Relaxed structures from a DFT study of F at the Σ9 (114)[1-10] symmetric tilt grain boundary in bcc W

They can include metastable forms and reference structures, such as a clean host or a free molecule. Learned potentials proposed many of the starting structures, and made any amorphous part.

A slab (FW136), relaxed in r2SCAN with the first 16 atoms held:
137
Lattice="8.9633 0 0 0 9.507 0 0 0 37.62" pbc="T T F"
W 1.118 1.803 18.178
W 5.6 1.803 18.178
W 3.359 6.556 18.178
W 7.84 6.556 18.178
W 3.359 2.422 19.539
W 7.84 2.422 19.539
W 1.118 7.175 19.539
W 5.6 7.175 19.539
W 1.118 4.515 19.801
W 5.6 4.515 19.801
W 3.359 9.269 19.801
W 7.84 9.269 19.801
W 1.118 1.886 20.932
W 5.6 1.886 20.932
W 3.359 6.64 20.932
W 7.84 6.64 20.932
W 3.352 2.369 6.505
W 7.833 2.369 6.505
W 1.111 7.122 6.505
W 5.592 7.122 6.505
W 1.114 0.128 7.159
W 5.595 0.128 7.159
W 3.354 4.881 7.159
W 7.836 4.881 7.159
W 1.115 2.858 7.775
W 5.597 2.858 7.775
W 3.356 7.611 7.775
W 7.838 7.611 7.775
W 3.356 0.754 8.511
W 7.837 0.754 8.511
W 1.115 5.508 8.51
W 5.596 5.508 8.51
W 3.357 3.424 9.322
W 7.839 3.424 9.322
W 1.116 8.178 9.322
W 5.598 8.178 9.322
W 1.115 1.3 10.057
W 5.597 1.3 10.057
W 3.356 6.054 10.057
W 7.838 6.054 10.057
W 1.116 3.927 10.799
W 5.598 3.927 10.799
W 3.357 8.681 10.799
W 7.838 8.681 10.799
W 3.356 1.804 11.534
W 7.838 1.804 11.534
W 1.115 6.558 11.534
W 5.597 6.558 11.534
W 3.357 4.452 12.291
W 7.839 4.452 12.29
W 1.116 9.206 12.291
W 5.598 9.206 12.291
W 1.117 2.344 13.044
W 5.599 2.344 13.044
W 3.358 7.098 13.045
W 7.84 7.098 13.044
W 3.358 0.229 13.773
W 7.84 0.229 13.773
W 1.118 4.983 13.773
W 5.599 4.983 13.773
W 3.358 2.862 14.521
W 7.839 2.862 14.521
W 1.117 7.616 14.521
W 5.599 7.616 14.521
W 1.117 0.737 15.262
W 5.598 0.737 15.262
W 3.357 5.491 15.262
W 7.839 5.491 15.262
W 1.117 3.4 16.029
W 5.598 3.4 16.029
W 3.358 8.154 16.029
W 7.839 8.154 16.029
W 3.357 1.265 16.787
W 7.839 1.265 16.787
W 1.117 6.018 16.786
W 5.598 6.018 16.786
W 3.359 3.977 17.467
W 7.841 3.977 17.466
W 1.118 8.731 17.467
W 5.6 8.73 17.467
W 3.36 4.044 21.601
W 7.841 4.044 21.601
W 1.119 8.799 21.599
W 5.6 8.798 21.6
W 3.358 1.349 22.344
W 7.84 1.349 22.344
W 1.118 6.103 22.344
W 5.599 6.102 22.343
W 1.118 3.485 23.084
W 5.6 3.484 23.084
W 3.359 8.238 23.082
W 7.84 8.239 23.082
W 1.119 0.825 23.852
W 5.6 0.824 23.851
W 3.36 5.577 23.85
W 7.841 5.577 23.85
W 3.36 2.947 24.574
W 7.841 2.947 24.574
W 1.119 7.702 24.571
W 5.6 7.702 24.573
W 3.358 0.307 25.322
W 7.841 0.307 25.322
W 1.118 5.059 25.322
W 5.6 5.06 25.319
W 1.117 2.419 26.072
W 5.599 2.418 26.073
W 3.358 7.172 26.068
W 7.84 7.172 26.068
W 3.358 4.534 26.822
W 7.84 4.534 26.822
W 1.117 9.293 26.821
W 5.599 9.291 26.822
W 3.355 1.914 27.559
W 7.842 1.915 27.558
W 1.117 6.669 27.554
W 5.599 6.666 27.553
W 1.118 4.027 28.297
W 5.599 4.037 28.285
W 3.359 8.79 28.291
W 7.84 8.79 28.291
W 1.117 1.361 29.103
W 5.599 1.368 29.108
W 3.357 6.12 29.098
W 7.84 6.12 29.098
W 1.118 8.212 29.837
W 5.599 8.212 29.835
W 3.358 3.466 29.85
W 7.841 3.466 29.851
W 3.353 0.728 30.438
W 7.842 0.729 30.438
W 1.115 5.491 30.437
W 5.596 5.49 30.451
W 5.595 3.004 31.115
W 3.364 7.724 31.105
W 7.831 7.722 31.104
W 1.115 2.999 31.239
F 1.115 2.64 33.08

A slab (FW136), relaxed in r2SCAN with the first 16 atoms held:
137
Lattice="8.9633 0 0 0 9.507 0 0 0 37.62" pbc="T T F"
W 1.118 1.803 18.178
W 5.6 1.803 18.178
W 3.359 6.556 18.178
W 7.84 6.556 18.178
W 3.359 2.422 19.539
W 7.84 2.422 19.539
W 1.118 7.175 19.539
W 5.6 7.175 19.539
W 1.118 4.515 19.801
W 5.6 4.515 19.801
W 3.359 9.269 19.801
W 7.84 9.269 19.801
W 1.118 1.886 20.932
W 5.6 1.886 20.932
W 3.359 6.64 20.932
W 7.84 6.64 20.932
F 3.348 2.031 4.536
W 3.347 2.393 6.377
W 7.828 2.395 6.5
W 1.099 7.11 6.511
W 5.596 7.112 6.511
W 1.113 0.12 7.175
W 5.59 0.119 7.175
W 3.35 4.886 7.176
W 7.833 4.883 7.162
W 1.112 2.859 7.766
W 5.592 2.859 7.767
W 3.353 7.605 7.78
W 7.834 7.605 7.782
W 3.352 0.752 8.507
W 7.834 0.759 8.505
W 1.112 5.511 8.515
W 5.592 5.51 8.515
W 3.353 3.416 9.316
W 7.835 3.427 9.329
W 1.112 8.18 9.322
W 5.594 8.18 9.322
W 1.114 1.304 10.055
W 5.59 1.304 10.055
W 3.353 6.059 10.06
W 7.834 6.056 10.061
W 1.113 3.926 10.799
W 5.594 3.926 10.799
W 3.353 8.685 10.8
W 7.835 8.683 10.799
W 3.353 1.805 11.534
W 7.834 1.804 11.533
W 1.112 6.558 11.538
W 5.593 6.558 11.538
W 3.354 4.451 12.289
W 7.836 4.452 12.292
W 1.114 9.206 12.29
W 5.594 9.206 12.29
W 1.114 2.345 13.045
W 5.597 2.344 13.045
W 3.355 7.099 13.047
W 7.837 7.099 13.046
W 3.356 0.23 13.773
W 7.838 0.23 13.774
W 1.115 4.983 13.774
W 5.597 4.983 13.774
W 3.355 2.864 14.521
W 7.837 2.863 14.521
W 1.114 7.617 14.523
W 5.596 7.617 14.523
W 1.115 0.738 15.262
W 5.596 0.738 15.262
W 3.355 5.492 15.262
W 7.837 5.492 15.263
W 1.115 3.401 16.029
W 5.596 3.401 16.029
W 3.356 8.155 16.03
W 7.837 8.155 16.029
W 3.356 1.266 16.786
W 7.838 1.266 16.787
W 1.115 6.019 16.786
W 5.597 6.019 16.786
W 3.358 3.977 17.467
W 7.839 3.977 17.467
W 1.117 8.731 17.467
W 5.598 8.731 17.468
W 3.359 4.044 21.601
W 7.84 4.044 21.601
W 1.118 8.798 21.601
W 5.6 8.798 21.601
W 3.358 1.349 22.344
W 7.84 1.349 22.344
W 1.117 6.103 22.344
W 5.599 6.103 22.344
W 1.117 3.485 23.084
W 5.599 3.485 23.084
W 3.358 8.239 23.084
W 7.839 8.239 23.084
W 1.118 0.825 23.851
W 5.6 0.825 23.851
W 3.359 5.578 23.851
W 7.84 5.578 23.851
W 3.358 2.949 24.574
W 7.84 2.949 24.574
W 1.118 7.702 24.574
W 5.599 7.702 24.574
W 3.358 0.308 25.321
W 7.839 0.308 25.321
W 1.117 5.062 25.321
W 5.598 5.062 25.321
W 1.116 2.42 26.072
W 5.598 2.42 26.072
W 3.357 7.174 26.072
W 7.839 7.174 26.072
W 3.357 4.537 26.822
W 7.839 4.537 26.822
W 1.116 9.291 26.822
W 5.598 9.291 26.822
W 3.357 1.913 27.557
W 7.838 1.913 27.557
W 1.116 6.666 27.557
W 5.597 6.666 27.557
W 1.117 4.037 28.291
W 5.598 4.037 28.291
W 3.357 8.791 28.291
W 7.839 8.791 28.291
W 1.116 1.366 29.102
W 5.597 1.366 29.102
W 3.357 6.12 29.102
W 7.838 6.12 29.102
W 3.357 3.467 29.841
W 7.839 3.467 29.841
W 1.116 8.221 29.841
W 5.598 8.221 29.841
W 3.355 0.739 30.454
W 7.836 0.739 30.454
W 1.114 5.492 30.454
W 5.596 5.492 30.454
W 1.114 2.982 31.11
W 5.595 2.982 31.11
W 3.354 7.735 31.11
W 7.836 7.735 31.11

A slab (FW135), relaxed in r2SCAN with the first 16 atoms held:
136
Lattice="8.9633 0 0 0 9.507 0 0 0 37.62" pbc="T T F"
W 1.118 1.803 18.178
W 5.6 1.803 18.178
W 3.359 6.556 18.178
W 7.84 6.556 18.178
W 3.359 2.422 19.539
W 7.84 2.422 19.539
W 1.118 7.175 19.539
W 5.6 7.175 19.539
W 1.118 4.515 19.801
W 5.6 4.515 19.801
W 3.359 9.269 19.801
W 7.84 9.269 19.801
W 1.118 1.886 20.932
W 5.6 1.886 20.932
W 3.359 6.64 20.932
W 7.84 6.64 20.932
W 3.351 2.369 6.505
W 7.832 2.369 6.505
W 1.11 7.122 6.505
W 5.592 7.122 6.505
W 1.113 0.128 7.159
W 5.594 0.128 7.159
W 3.354 4.882 7.159
W 7.835 4.882 7.159
W 1.114 2.858 7.776
W 5.596 2.858 7.776
W 3.355 7.611 7.776
W 7.837 7.611 7.776
W 3.355 0.754 8.511
W 7.836 0.754 8.511
W 1.114 5.508 8.511
W 5.596 5.508 8.511
W 3.356 3.424 9.323
W 7.838 3.424 9.323
W 1.115 8.178 9.323
W 5.597 8.178 9.323
W 1.114 1.3 10.057
W 5.596 1.3 10.057
W 3.355 6.054 10.057
W 7.837 6.054 10.057
W 1.115 3.927 10.799
W 5.597 3.927 10.799
W 3.356 8.681 10.799
W 7.838 8.681 10.799
W 3.356 1.804 11.534
W 7.837 1.804 11.534
W 1.115 6.558 11.534
W 5.596 6.558 11.534
W 3.356 4.452 12.291
W 7.838 4.452 12.291
W 1.116 9.206 12.291
W 5.597 9.206 12.291
W 1.117 2.344 13.044
W 5.598 2.344 13.045
W 3.357 7.098 13.045
W 7.839 7.098 13.045
W 3.358 0.229 13.773
W 7.84 0.229 13.773
W 1.117 4.983 13.774
W 5.599 4.983 13.773
W 3.357 2.862 14.521
W 7.839 2.862 14.521
W 1.117 7.616 14.521
W 5.598 7.616 14.521
W 1.116 0.737 15.263
W 5.598 0.737 15.263
W 3.357 5.491 15.263
W 7.839 5.491 15.262
W 1.116 3.4 16.028
W 5.598 3.4 16.029
W 3.357 8.154 16.029
W 7.839 8.154 16.029
W 3.358 1.265 16.787
W 7.839 1.265 16.787
W 1.116 6.018 16.787
W 5.598 6.018 16.787
W 3.359 3.977 17.465
W 7.841 3.977 17.466
W 1.118 8.731 17.467
W 5.6 8.731 17.467
W 3.358 4.045 21.597
W 7.841 4.045 21.596
W 1.119 8.799 21.599
W 5.6 8.798 21.602
W 3.358 1.351 22.342
W 7.841 1.351 22.343
W 1.117 6.106 22.349
W 5.599 6.103 22.348
W 1.118 3.487 23.086
W 5.599 3.485 23.083
W 3.359 8.242 23.08
W 7.839 8.242 23.08
W 5.6 0.827 23.847
W 3.361 5.58 23.845
W 7.838 5.58 23.845
W 1.118 0.826 23.854
W 3.36 2.952 24.571
W 7.839 2.952 24.57
W 1.117 7.703 24.569
W 5.599 7.703 24.571
W 3.354 0.31 25.321
W 7.844 0.31 25.321
W 1.117 5.059 25.332
W 5.599 5.06 25.325
W 1.117 2.428 26.078
W 5.598 2.425 26.064
W 3.353 7.177 26.061
W 7.844 7.176 26.061
W 3.342 4.544 26.808
W 7.855 4.544 26.808
W 1.117 9.306 26.837
W 5.599 9.288 26.812
W 5.597 6.661 27.543
W 3.357 1.924 27.557
W 7.84 1.923 27.557
W 1.117 6.674 27.551
W 5.599 4.024 28.293
W 3.354 8.785 28.289
W 7.842 8.784 28.289
W 1.116 4.028 28.364
W 5.598 1.344 29.068
W 1.116 1.374 29.111
W 3.35 6.128 29.095
W 7.847 6.128 29.095
W 3.415 3.42 29.761
W 7.78 3.418 29.762
W 1.117 8.223 29.84
W 5.598 8.212 29.833
W 3.371 0.742 30.422
W 7.822 0.738 30.421
W 5.597 5.477 30.451
W 1.116 5.641 30.498
W 5.595 2.968 31.094
W 3.403 7.725 31.102
W 7.787 7.721 31.101
F 1.123 5.053 32.292
